Relaxed structures from a DFT study of C on O's site in HfZrO4 (P-1)

They can include metastable forms and reference structures, such as a clean host or a free molecule. Learned potentials proposed many of the starting structures, and made any amorphous part.

A periodic cell (CHf24O95Zr24, charge -2), relaxed in r2SCAN:
144
Lattice="4.2063 -10.4216 -5.2528 -4.2767 -10.3946 5.2606 -6.9153 -0.0147 -10.4522" pbc="T T T"
Zr -3.533 -10.616 -14.164
O -2.67 -9.034 -12.947
O -4.332 -11.296 -12.252
O -4.317 -6.09 -12.259
Zr -0.86 -10.175 -12.109
Hf -3.146 -12.805 -11.548
Hf -3.14 -7.609 -11.548
O -4.886 -13.871 -11.262
O -4.891 -8.66 -11.259
O -6.795 -16.832 -10.595
O -6.721 -11.683 -10.565
O -1.597 -11.727 -10.562
O -6.705 -6.489 -10.561
O -6.661 -1.289 -10.551
O -2.061 -9.116 -10.342
O -3.928 -17.325 -9.685
O -3.918 -12.144 -9.649
O -3.896 -6.955 -9.639
Hf -5.66 -18.452 -9.375
Hf -5.626 -13.222 -9.359
Hf -5.614 -8.032 -9.36
Hf -0.474 -8.042 -9.396
Hf -5.572 -2.826 -9.36
Zr -2.729 -15.85 -8.954
Zr -2.694 -10.633 -8.968
Zr -7.857 -15.84 -8.922
Zr -7.844 -10.63 -8.919
Zr -7.82 -5.423 -8.92
Zr -2.687 -5.444 -8.945
O -4.454 -14.732 -8.655
O -4.443 -9.543 -8.665
O 0.702 -9.549 -8.677
O -4.442 -4.383 -8.672
O -6.261 -11.766 -7.954
O -1.112 -11.764 -7.966
O -1.1 -6.574 -7.966
O -6.277 -16.954 -7.931
O -6.247 -6.579 -7.942
O -6.263 -1.432 -7.919
O -6.762 -14.257 -7.708
O -1.624 -14.249 -7.736
O -6.753 -9.06 -7.721
O -1.603 -9.061 -7.732
O -6.725 -3.879 -7.708
O -3.439 -16.486 -7.024
O -3.418 -11.283 -7.03
O 1.712 -11.28 -7.033
O -8.534 -11.247 -6.954
O -3.403 -6.089 -7.017
O -8.525 -6.021 -7.004
Zr -0.021 -10.187 -6.757
Zr -5.177 -15.398 -6.737
Zr -5.158 -10.19 -6.738
Zr -5.14 -4.988 -6.735
Hf -2.28 -18.008 -6.32
Hf -7.389 -12.804 -6.282
Hf -2.264 -12.795 -6.32
Hf -7.393 -7.585 -6.302
Hf -2.233 -7.599 -6.318
O -9.194 -8.507 -6.163
O 1.152 -8.649 -6.066
O -3.981 -19.057 -5.996
O -9.131 -13.863 -6.032
O -3.971 -13.875 -6.031
O -3.938 -8.68 -6.032
O -3.942 -3.462 -6.041
O -0.706 -16.892 -5.356
O -5.801 -11.699 -5.356
O -5.837 -16.889 -5.315
O -0.687 -11.686 -5.349
O -5.789 -6.476 -5.332
O -0.672 -6.482 -5.349
O -6.289 -14.352 -5.103
O -1.161 -14.33 -5.119
O -6.259 -9.103 -5.134
O -1.149 -9.133 -5.114
O -6.269 -3.932 -5.101
O -1.123 -3.932 -5.113
O -3.025 -17.34 -4.41
O -8.068 -12.296 -4.361
O -3.004 -12.147 -4.416
O 2.133 -12.138 -4.434
O -2.988 -6.948 -4.414
O 2.127 -6.943 -4.438
O -2.954 -1.762 -4.394
Hf 0.418 -13.209 -4.155
Hf -4.744 -13.205 -4.124
Hf -4.718 -8.025 -4.137
Hf 0.427 -8.027 -4.148
Hf -4.701 -2.796 -4.143
Zr -1.835 -15.826 -3.714
Zr -7.013 -10.596 -3.688
Zr -1.814 -10.629 -3.704
Zr -1.802 -5.427 -3.709
C -8.819 -9.676 -3.553
O 1.563 -14.735 -3.459
O 1.573 -9.552 -3.46
O -3.565 -14.721 -3.421
O -3.537 -9.533 -3.426
O -3.534 -4.335 -3.433
O -0.255 -16.961 -2.748
O -5.283 -11.807 -2.661
O -0.232 -11.764 -2.734
O -0.22 -6.561 -2.733
O -5.344 -6.548 -2.723
O -0.759 -19.453 -2.508
O -5.883 -14.27 -2.476
O -0.738 -14.243 -2.495
O -5.825 -9.035 -2.483
O -0.723 -9.045 -2.496
O -0.706 -3.842 -2.495
O -2.56 -16.467 -1.793
O -2.52 -11.263 -1.772
O -2.519 -6.068 -1.78
O -7.601 -11.261 -1.707
Zr -4.284 -15.379 -1.503
Zr 0.845 -15.372 -1.522
Zr -4.28 -10.192 -1.51
Zr 0.875 -10.181 -1.531
Zr -4.253 -4.967 -1.51
Zr 0.877 -4.98 -1.523
Hf -1.384 -17.987 -1.092
Hf -6.478 -12.786 -1.058
Hf -1.367 -12.787 -1.074
Hf -1.357 -7.592 -1.077
Hf -1.321 -2.366 -1.068
O -3.092 -13.855 -0.788
O -3.077 -8.656 -0.798
O -3.05 -3.445 -0.804
O -4.915 -11.675 -0.06
O -0.358 -19.505 0.083
O -0.287 -14.298 0.131
O -5.395 -9.121 0.134
O -0.279 -9.122 0.123
O -0.243 -3.917 0.119
O -2.112 -12.152 0.844
O -2.101 -6.945 0.833
Hf -3.841 -13.208 1.124
Hf -3.824 -8.018 1.109
Zr -6.046 -10.618 1.558
O -2.682 -14.732 1.811
O -2.676 -9.558 1.793
O -4.463 -11.749 2.549
Zr -3.352 -10.141 3.775

A periodic cell (CHf24O95Zr24, atomic moments summing to 1.2 μB), relaxed in r2SCAN:
144
Lattice="4.2063 -10.4216 -5.2528 -4.2767 -10.3946 5.2606 -6.9153 -0.0147 -10.4522" pbc="T T T"
Zr -3.583 -10.638 -14.178
O -2.496 -9.052 -12.971
O -4.31 -11.29 -12.258
O -4.325 -6.092 -12.257
Zr -0.895 -10.25 -11.975
Hf -3.158 -12.816 -11.552
Hf -3.144 -7.608 -11.556
O -4.885 -13.869 -11.268
O -4.863 -8.68 -11.265
O -6.795 -16.849 -10.6
O -6.718 -11.69 -10.563
O -1.578 -11.715 -10.579
O -6.702 -6.493 -10.559
O -6.672 -1.28 -10.556
O -2.045 -9.155 -10.355
O -3.903 -12.161 -9.65
O -3.888 -6.965 -9.651
O -3.951 -17.368 -9.647
Hf -5.758 -18.338 -9.402
Hf -5.63 -13.225 -9.361
Hf -5.613 -8.03 -9.361
Hf -0.482 -8.038 -9.396
Hf -5.577 -2.825 -9.362
Zr -2.739 -15.856 -8.944
Zr -7.895 -15.809 -8.924
Zr -7.847 -10.634 -8.92
Zr -2.711 -10.643 -8.941
Zr -7.825 -5.429 -8.922
Zr -2.694 -5.447 -8.944
O -4.466 -14.748 -8.663
O 0.683 -9.556 -8.695
O -4.445 -9.546 -8.658
O -4.432 -4.36 -8.662
O -1.126 -11.783 -7.968
O -1.109 -6.584 -7.973
O -6.314 -16.933 -7.947
O -6.262 -11.766 -7.946
O -6.248 -6.57 -7.946
O -6.209 -1.366 -7.941
O -1.632 -14.273 -7.733
O -6.771 -14.249 -7.711
O -6.753 -9.055 -7.713
O -1.616 -9.066 -7.736
O -6.724 -3.85 -7.713
O -3.452 -16.498 -7.023
O -8.553 -11.262 -6.975
O -3.428 -11.291 -7.02
O 1.703 -11.285 -7.038
O -3.416 -6.095 -7.021
O -8.538 -6.047 -6.995
Zr -0.034 -10.198 -6.763
Zr -5.184 -15.397 -6.741
Zr -5.163 -10.192 -6.741
Zr -5.149 -4.996 -6.735
Hf -2.279 -18.017 -6.326
Hf -7.396 -12.8 -6.292
Hf -2.261 -12.808 -6.32
Hf -7.399 -7.598 -6.296
Hf -2.245 -7.605 -6.317
O -4.004 -19.089 -6.06
O 1.145 -8.666 -6.062
O -9.172 -8.575 -6.091
O -9.123 -13.863 -6.011
O -3.973 -13.891 -6.031
O -3.965 -8.677 -6.03
O -3.947 -3.482 -6.025
O -0.712 -16.902 -5.356
O -0.691 -11.693 -5.35
O -5.846 -16.903 -5.332
O -5.788 -11.718 -5.333
O -5.821 -6.492 -5.322
O -0.679 -6.492 -5.349
O -6.299 -14.35 -5.1
O -1.168 -14.341 -5.12
O -6.285 -9.149 -5.102
O -1.158 -9.139 -5.116
O -6.275 -3.933 -5.099
O -1.131 -3.938 -5.11
O -3.034 -17.368 -4.428
O -8.098 -12.2 -4.37
O -3.002 -12.166 -4.412
O 2.124 -12.145 -4.432
O -2.998 -6.954 -4.414
O 2.126 -6.943 -4.443
O -2.972 -1.764 -4.4
Hf 0.4 -13.219 -4.154
Hf -4.715 -13.254 -4.13
Hf -4.719 -8.027 -4.133
Hf 0.414 -8.025 -4.148
Hf -4.7 -2.829 -4.125
Zr -1.834 -15.844 -3.721
Zr -6.839 -10.702 -3.672
Zr -1.819 -10.636 -3.707
Zr -1.802 -5.436 -3.705
C -8.734 -9.601 -3.614
O 1.563 -14.735 -3.452
O -3.566 -14.757 -3.425
O -3.555 -9.547 -3.423
O 1.588 -9.534 -3.446
O -3.535 -4.343 -3.424
O -0.257 -16.967 -2.746
O -5.302 -11.82 -2.668
O -0.231 -11.764 -2.733
O -5.355 -6.569 -2.715
O -0.219 -6.562 -2.73
O -0.766 -19.457 -2.507
O -5.875 -14.276 -2.473
O -0.746 -14.251 -2.504
O -5.842 -9.068 -2.478
O -0.721 -9.052 -2.497
O -0.715 -3.844 -2.493
O -2.569 -16.485 -1.803
O -2.527 -11.273 -1.776
O -2.521 -6.078 -1.782
O -7.631 -11.292 -1.73
Zr -4.29 -15.392 -1.498
Zr 0.84 -15.369 -1.535
Zr -4.257 -10.185 -1.485
Zr 0.866 -10.185 -1.524
Zr -4.252 -4.979 -1.503
Zr 0.868 -4.977 -1.513
Hf -1.416 -17.995 -1.103
Hf -1.372 -12.794 -1.077
Hf -1.351 -7.591 -1.079
Hf -1.333 -2.377 -1.076
Hf -6.491 -12.817 -1.037
O -3.095 -13.868 -0.788
O -3.072 -8.661 -0.793
O -3.057 -3.452 -0.8
O -4.93 -11.68 -0.07
O -0.354 -19.51 0.102
O -0.285 -14.306 0.122
O -5.396 -9.123 0.135
O -0.265 -9.124 0.121
O -0.244 -3.916 0.122
O -2.12 -12.147 0.832
O -2.103 -6.94 0.827
Hf -3.85 -13.203 1.118
Hf -3.827 -8.012 1.107
Zr -6.061 -10.62 1.552
O -2.694 -14.718 1.825
O -2.673 -9.543 1.798
O -4.474 -11.747 2.539
Zr -3.377 -10.157 3.745

A periodic cell (CHf24O95Zr24, charge +2), relaxed in r2SCAN:
144
Lattice="4.2063 -10.4216 -5.2528 -4.2767 -10.3946 5.2606 -6.9153 -0.0147 -10.4522" pbc="T T T"
Zr -3.586 -10.619 -14.266
O -2.365 -9.058 -12.973
O -4.158 -11.309 -12.319
O -4.314 -6.106 -12.264
Zr -0.883 -10.218 -11.864
Hf -3.114 -7.602 -11.561
Hf -3.25 -12.876 -11.427
O -4.808 -8.714 -11.257
O -4.927 -13.899 -11.23
O -6.721 -16.959 -10.551
O -6.691 -11.711 -10.578
O -1.626 -11.725 -10.606
O -6.698 -6.509 -10.576
O -6.765 -1.362 -10.641
O -2.038 -9.135 -10.322
O -3.897 -6.923 -9.667
O -3.946 -12.173 -9.595
Hf -5.706 -18.506 -9.421
Hf -5.606 -8.007 -9.372
Hf -0.481 -8.007 -9.368
Hf -5.664 -2.875 -9.436
Hf -5.677 -13.251 -9.348
Zr -7.879 -15.875 -8.932
Zr -2.753 -15.878 -8.928
Zr -7.854 -10.621 -8.948
Zr -2.734 -10.626 -8.916
Zr -7.864 -5.452 -8.923
Zr -2.701 -5.418 -8.947
O -4.494 -14.796 -8.686
O 0.66 -9.551 -8.711
O -4.451 -9.526 -8.635
O -4.393 -4.227 -8.648
O -5.88 -1.054 -8.223
O -6.297 -16.978 -7.959
O -1.159 -11.777 -7.974
O -1.13 -6.562 -7.969
O -6.246 -6.51 -7.96
O -6.264 -11.758 -7.943
O -1.646 -14.278 -7.739
O -6.777 -14.238 -7.728
O -1.632 -9.053 -7.724
O -6.749 -9.027 -7.705
O -6.712 -3.662 -7.733
O -8.591 -11.328 -7.063
O 1.67 -11.29 -7.068
O -3.436 -16.461 -6.989
O -3.453 -11.271 -6.999
O -3.443 -6.064 -7.033
O -8.527 -6.048 -6.95
Zr -0.055 -10.193 -6.765
Zr -5.183 -15.411 -6.745
Zr -5.172 -10.172 -6.729
Zr -5.151 -4.953 -6.744
Hf -7.369 -12.8 -6.39
Hf -2.265 -17.987 -6.3
Hf -2.275 -12.808 -6.32
Hf -7.385 -7.599 -6.284
Hf -2.257 -7.581 -6.319
O -4.003 -19.047 -6.084
O 1.126 -8.666 -6.073
O -4.022 -13.856 -6.05
O -9.112 -8.661 -6.029
O -3.987 -8.649 -6.03
O -3.953 -3.467 -6.008
O -9.068 -13.848 -5.943
O -0.709 -11.69 -5.351
O -5.841 -16.884 -5.325
O -0.703 -16.889 -5.333
O -5.948 -11.713 -5.279
O -5.838 -6.476 -5.324
O -0.687 -6.479 -5.348
O -6.347 -14.313 -5.107
O -1.193 -14.329 -5.121
O -6.288 -9.139 -5.076
O -1.176 -9.125 -5.111
O -6.29 -3.948 -5.092
O -1.135 -3.919 -5.113
O 2.106 -12.141 -4.454
O 2.107 -6.932 -4.468
O -3.028 -17.362 -4.411
O -3.036 -12.144 -4.423
O -8.472 -11.588 -4.436
O -3.006 -6.926 -4.426
O -2.997 -1.74 -4.416
O -8.106 -7.118 -4.288
Hf 0.405 -8.022 -4.159
Hf -4.731 -13.244 -4.138
Hf 0.397 -13.222 -4.148
Hf -4.704 -7.993 -4.132
Hf -4.705 -2.831 -4.116
C -9.302 -10.551 -3.834
Zr -1.842 -15.823 -3.711
Zr -1.822 -10.633 -3.714
Zr -1.8 -5.42 -3.702
Zr -6.807 -10.589 -3.601
O -3.586 -14.748 -3.439
O 1.565 -14.734 -3.413
O -3.562 -9.524 -3.415
O 1.621 -9.517 -3.445
O -3.529 -4.321 -3.41
O -0.255 -16.968 -2.723
O -5.341 -11.766 -2.71
O -0.217 -11.759 -2.736
O -5.356 -6.565 -2.702
O -0.208 -6.555 -2.734
O -0.764 -19.466 -2.52
O -0.748 -14.257 -2.504
O -5.878 -14.243 -2.477
O -0.684 -9.06 -2.496
O -5.87 -9.045 -2.471
O -0.7 -3.854 -2.501
O -2.569 -16.465 -1.798
O -2.529 -11.278 -1.794
O -2.522 -6.09 -1.789
O -7.624 -11.25 -1.743
Zr -4.29 -15.378 -1.497
Zr 0.805 -15.422 -1.519
Zr -4.232 -10.175 -1.478
Zr 0.914 -10.194 -1.54
Zr -4.26 -4.983 -1.502
Zr 0.88 -4.994 -1.536
Hf -1.424 -18.009 -1.114
Hf -1.368 -12.795 -1.092
Hf -1.337 -7.596 -1.09
Hf -1.394 -2.385 -1.134
Hf -6.496 -12.807 -1.031
O -3.095 -13.861 -0.795
O -3.053 -8.67 -0.774
O -3.075 -3.478 -0.78
O -4.937 -11.672 -0.096
O -0.422 -19.493 0.053
O -0.309 -14.364 0.112
O -5.39 -9.11 0.127
O -0.231 -9.129 0.104
O -0.246 -3.962 0.111
O -2.113 -12.129 0.794
O -2.098 -6.941 0.832
Hf -3.834 -13.203 1.107
Hf -3.831 -8.017 1.118
Zr -6.069 -10.608 1.534
O -2.656 -14.696 1.85
O -2.657 -9.521 1.822
O -4.498 -11.747 2.496
Zr -3.381 -10.2 3.746

A periodic cell (CHf24O95Zr24, charge +4), relaxed in r2SCAN:
144
Lattice="4.2063 -10.4216 -5.2528 -4.2767 -10.3946 5.2606 -6.9153 -0.0147 -10.4522" pbc="T T T"
Zr -3.682 -10.694 -14.186
O -2.423 -9.122 -13.064
O -4.31 -11.304 -12.245
O -4.318 -6.081 -12.24
Zr -1.034 -10.391 -11.988
Hf -3.136 -7.583 -11.556
Hf -3.216 -12.865 -11.522
O -4.913 -13.895 -11.257
O -4.804 -8.705 -11.271
O -6.776 -16.919 -10.57
O -6.713 -11.722 -10.552
O -1.632 -11.717 -10.572
O -6.704 -1.288 -10.559
O -6.689 -6.496 -10.548
O -1.857 -9.134 -10.418
O -3.852 -6.964 -9.666
O -3.902 -12.22 -9.595
Hf -5.983 -18.397 -9.46
Hf -5.653 -13.252 -9.356
Hf -5.589 -8.025 -9.389
Hf -5.606 -2.826 -9.383
Hf -0.544 -7.942 -9.265
O -3.816 -17.924 -8.853
Zr -7.926 -15.795 -8.901
Zr -7.845 -10.652 -8.934
Zr -2.716 -10.641 -8.932
Zr -7.826 -5.436 -8.904
Zr -2.733 -5.394 -8.928
Zr -2.663 -15.734 -8.818
O 0.636 -9.536 -8.773
O -4.515 -14.926 -8.74
O -4.427 -9.547 -8.671
O -4.453 -4.321 -8.639
O -1.134 -11.769 -7.97
O -6.33 -16.985 -7.947
O -6.266 -11.766 -7.943
O -6.244 -6.582 -7.929
O -1.157 -6.546 -7.926
O -6.211 -1.359 -7.943
O -1.626 -14.251 -7.748
O -6.751 -14.25 -7.715
O -6.732 -9.065 -7.738
O -1.647 -9.036 -7.73
O -6.755 -3.857 -7.696
O 1.685 -11.27 -7.061
O -8.578 -11.289 -7.012
O -3.402 -11.246 -7.01
O -3.464 -6.069 -7.005
O -3.302 -16.299 -6.863
O -8.574 -6.158 -6.897
O -4.016 -18.896 -6.826
Zr -5.143 -10.21 -6.752
Zr -0.06 -10.204 -6.77
Zr -5.165 -15.403 -6.713
Zr -5.182 -4.987 -6.716
Hf -7.349 -7.697 -6.373
Hf -2.104 -17.909 -6.314
Hf -7.402 -12.796 -6.303
Hf -2.267 -12.791 -6.297
Hf -2.281 -7.581 -6.285
O -4.037 -13.804 -6.086
O 1.101 -8.653 -6.091
O -3.979 -3.432 -6.05
O -9.111 -13.866 -5.978
O -4.021 -8.633 -6.032
O -9.073 -8.704 -5.779
O -5.808 -16.898 -5.319
O -0.661 -16.855 -5.314
O -5.82 -11.704 -5.324
O -0.693 -11.68 -5.34
O -0.698 -6.46 -5.331
O -6.056 -6.513 -5.239
O -6.324 -14.333 -5.093
O -1.187 -14.327 -5.126
O -6.313 -9.17 -5.112
O -1.183 -9.118 -5.115
O -6.259 -3.924 -5.074
O -1.169 -3.889 -5.121
O -3.057 -17.451 -4.489
O 2.135 -6.956 -4.454
O -3.001 -1.705 -4.452
O -3.013 -12.159 -4.412
O 2.098 -12.178 -4.432
O -8.198 -12.027 -4.392
O -3.035 -6.915 -4.411
Hf -4.725 -13.234 -4.145
Hf 0.37 -13.235 -4.132
Hf -4.711 -8.026 -4.129
Hf 0.391 -8.011 -4.146
Hf -4.677 -2.802 -4.129
Zr -1.873 -15.827 -3.724
Zr -6.841 -10.684 -3.715
Zr -1.813 -10.625 -3.707
Zr -1.794 -5.411 -3.7
O -3.613 -14.775 -3.462
O 1.562 -14.755 -3.414
O -3.554 -9.533 -3.431
O 1.569 -9.535 -3.448
O -3.525 -4.304 -3.414
C -8.215 -8.57 -2.884
O -0.296 -16.963 -2.724
O -5.382 -11.762 -2.72
O -0.232 -11.77 -2.719
O -0.212 -6.551 -2.724
O -5.293 -6.542 -2.681
O -0.764 -19.456 -2.517
O -0.775 -14.268 -2.514
O -5.89 -14.235 -2.471
O -5.824 -9.029 -2.497
O -0.723 -9.047 -2.493
O -0.718 -3.825 -2.496
O -2.625 -16.491 -1.836
O -2.54 -11.278 -1.79
O -7.706 -11.187 -1.804
O -2.504 -6.063 -1.772
Zr -4.319 -15.352 -1.483
Zr 0.819 -15.397 -1.538
Zr -4.238 -10.171 -1.492
Zr 0.85 -10.191 -1.514
Zr 0.854 -4.972 -1.505
Zr -4.194 -4.941 -1.487
Hf -1.49 -17.995 -1.14
Hf -6.521 -12.781 -1.051
Hf -1.382 -12.797 -1.084
Hf -1.344 -7.587 -1.071
Hf -1.349 -2.369 -1.095
O -3.109 -13.863 -0.791
O -3.066 -8.661 -0.761
O -3.059 -3.434 -0.781
O -4.954 -11.647 -0.094
O -0.417 -19.56 0.072
O -0.307 -14.346 0.112
O -5.413 -9.073 0.115
O -0.237 -9.131 0.111
O -0.256 -3.926 0.128
O -2.147 -12.113 0.806
O -2.093 -6.93 0.845
Hf -3.867 -13.181 1.107
Hf -3.808 -7.998 1.136
Zr -6.085 -10.578 1.536
O -2.699 -14.695 1.835
O -2.612 -9.458 1.893
O -4.48 -11.719 2.526
Zr -3.394 -10.198 3.719

A periodic cell (CHf24O95Zr24, charge -1, atomic moments summing to 0.6 μB), relaxed in r2SCAN:
144
Lattice="4.2063 -10.4216 -5.2528 -4.2767 -10.3946 5.2606 -6.9153 -0.0147 -10.4522" pbc="T T T"
Zr -3.571 -10.63 -14.167
O -2.614 -9.049 -12.959
O -4.324 -11.298 -12.255
O -4.316 -6.091 -12.256
Zr -0.862 -10.189 -12.026
Hf -3.145 -7.61 -11.552
Hf -3.145 -12.804 -11.549
O -4.882 -13.864 -11.265
O -4.879 -8.671 -11.261
O -6.787 -16.846 -10.587
O -6.718 -11.69 -10.562
O -1.587 -11.723 -10.575
O -6.701 -6.491 -10.558
O -6.668 -1.283 -10.554
O -2.044 -9.133 -10.353
O -3.926 -17.398 -9.642
O -3.909 -12.156 -9.646
O -3.891 -6.963 -9.642
Hf -5.708 -18.409 -9.384
Hf -5.624 -13.228 -9.361
Hf -5.613 -8.033 -9.36
Hf -0.473 -8.035 -9.394
Hf -5.575 -2.822 -9.36
Zr -2.697 -10.641 -8.959
Zr -2.732 -15.861 -8.949
Zr -7.87 -15.83 -8.92
Zr -7.842 -10.635 -8.919
Zr -7.82 -5.425 -8.917
Zr -2.692 -5.445 -8.944
O -4.462 -14.757 -8.668
O 0.693 -9.553 -8.692
O -4.439 -9.547 -8.663
O -4.439 -4.373 -8.67
O -6.256 -11.77 -7.951
O -1.117 -11.774 -7.968
O -1.102 -6.58 -7.971
O -6.287 -16.956 -7.935
O -6.246 -6.575 -7.943
O -6.223 -1.375 -7.943
O -6.762 -14.257 -7.708
O -1.628 -14.265 -7.739
O -6.751 -9.059 -7.716
O -1.606 -9.064 -7.735
O -6.721 -3.85 -7.713
O -3.437 -16.489 -7.02
O -8.537 -11.251 -6.96
O -3.42 -11.287 -7.027
O 1.711 -11.283 -7.035
O -3.409 -6.093 -7.019
O -8.511 -6.013 -6.98
Zr -0.024 -10.194 -6.761
Zr -5.177 -15.401 -6.738
Zr -5.157 -10.192 -6.742
Zr -5.144 -4.991 -6.737
Hf -2.266 -18.006 -6.323
Hf -7.388 -12.803 -6.287
Hf -2.259 -12.802 -6.321
Hf -7.4 -7.599 -6.302
Hf -2.237 -7.602 -6.319
O -9.208 -8.503 -6.17
O 1.154 -8.66 -6.063
O -3.988 -19.058 -6.04
O -9.125 -13.859 -6.022
O -3.972 -13.881 -6.035
O -3.946 -8.679 -6.033
O -3.943 -3.473 -6.035
O -0.702 -16.896 -5.352
O -0.686 -11.69 -5.351
O -5.838 -16.896 -5.322
O -5.795 -11.707 -5.344
O -5.806 -6.486 -5.327
O -0.673 -6.488 -5.349
O -6.292 -14.351 -5.101
O -1.163 -14.337 -5.121
O -6.263 -9.128 -5.122
O -1.151 -9.136 -5.116
O -6.272 -3.938 -5.1
O -1.123 -3.937 -5.11
O -3.022 -17.354 -4.417
O -8.079 -12.255 -4.357
O -3.001 -12.158 -4.416
O 2.128 -12.146 -4.433
O -2.99 -6.952 -4.415
O 2.131 -6.948 -4.436
O -2.958 -1.767 -4.395
Hf 0.409 -13.216 -4.153
Hf -4.728 -13.23 -4.125
Hf -4.716 -8.027 -4.138
Hf 0.421 -8.025 -4.148
Hf -4.699 -2.812 -4.139
Zr -1.83 -15.835 -3.713
Zr -6.922 -10.649 -3.695
Zr -1.815 -10.634 -3.707
Zr -1.799 -5.431 -3.707
C -8.775 -9.666 -3.577
O 1.564 -14.738 -3.453
O 1.572 -9.548 -3.453
O -3.562 -14.739 -3.422
O -3.545 -9.542 -3.425
O -3.534 -4.34 -3.429
O -0.25 -16.965 -2.741
O -5.289 -11.816 -2.666
O -0.232 -11.765 -2.732
O -5.344 -6.561 -2.718
O -0.218 -6.562 -2.731
O -0.76 -19.458 -2.505
O -5.877 -14.277 -2.474
O -0.738 -14.25 -2.497
O -5.842 -9.051 -2.487
O -0.724 -9.048 -2.495
O -0.707 -3.844 -2.493
O -2.56 -16.48 -1.794
O -2.522 -11.267 -1.771
O -2.516 -6.073 -1.78
O -7.606 -11.271 -1.709
Zr -4.284 -15.386 -1.5
Zr 0.849 -15.371 -1.521
Zr -4.27 -10.192 -1.5
Zr 0.867 -10.184 -1.525
Zr -4.248 -4.972 -1.507
Zr 0.875 -4.979 -1.517
Hf -1.393 -17.992 -1.093
Hf -6.482 -12.8 -1.05
Hf -1.368 -12.793 -1.075
Hf -1.352 -7.592 -1.074
Hf -1.325 -2.373 -1.073
O -3.091 -13.863 -0.788
O -3.076 -8.657 -0.796
O -3.052 -3.45 -0.801
O -4.918 -11.678 -0.063
O -0.344 -19.517 0.099
O -0.284 -14.306 0.127
O -5.394 -9.122 0.132
O -0.273 -9.126 0.123
O -0.242 -3.917 0.122
O -2.111 -12.155 0.84
O -2.097 -6.946 0.839
Hf -3.842 -13.208 1.123
Hf -3.821 -8.018 1.113
Zr -6.051 -10.62 1.555
O -2.683 -14.729 1.818
O -2.677 -9.562 1.788
O -4.466 -11.749 2.546
Zr -3.353 -10.145 3.761
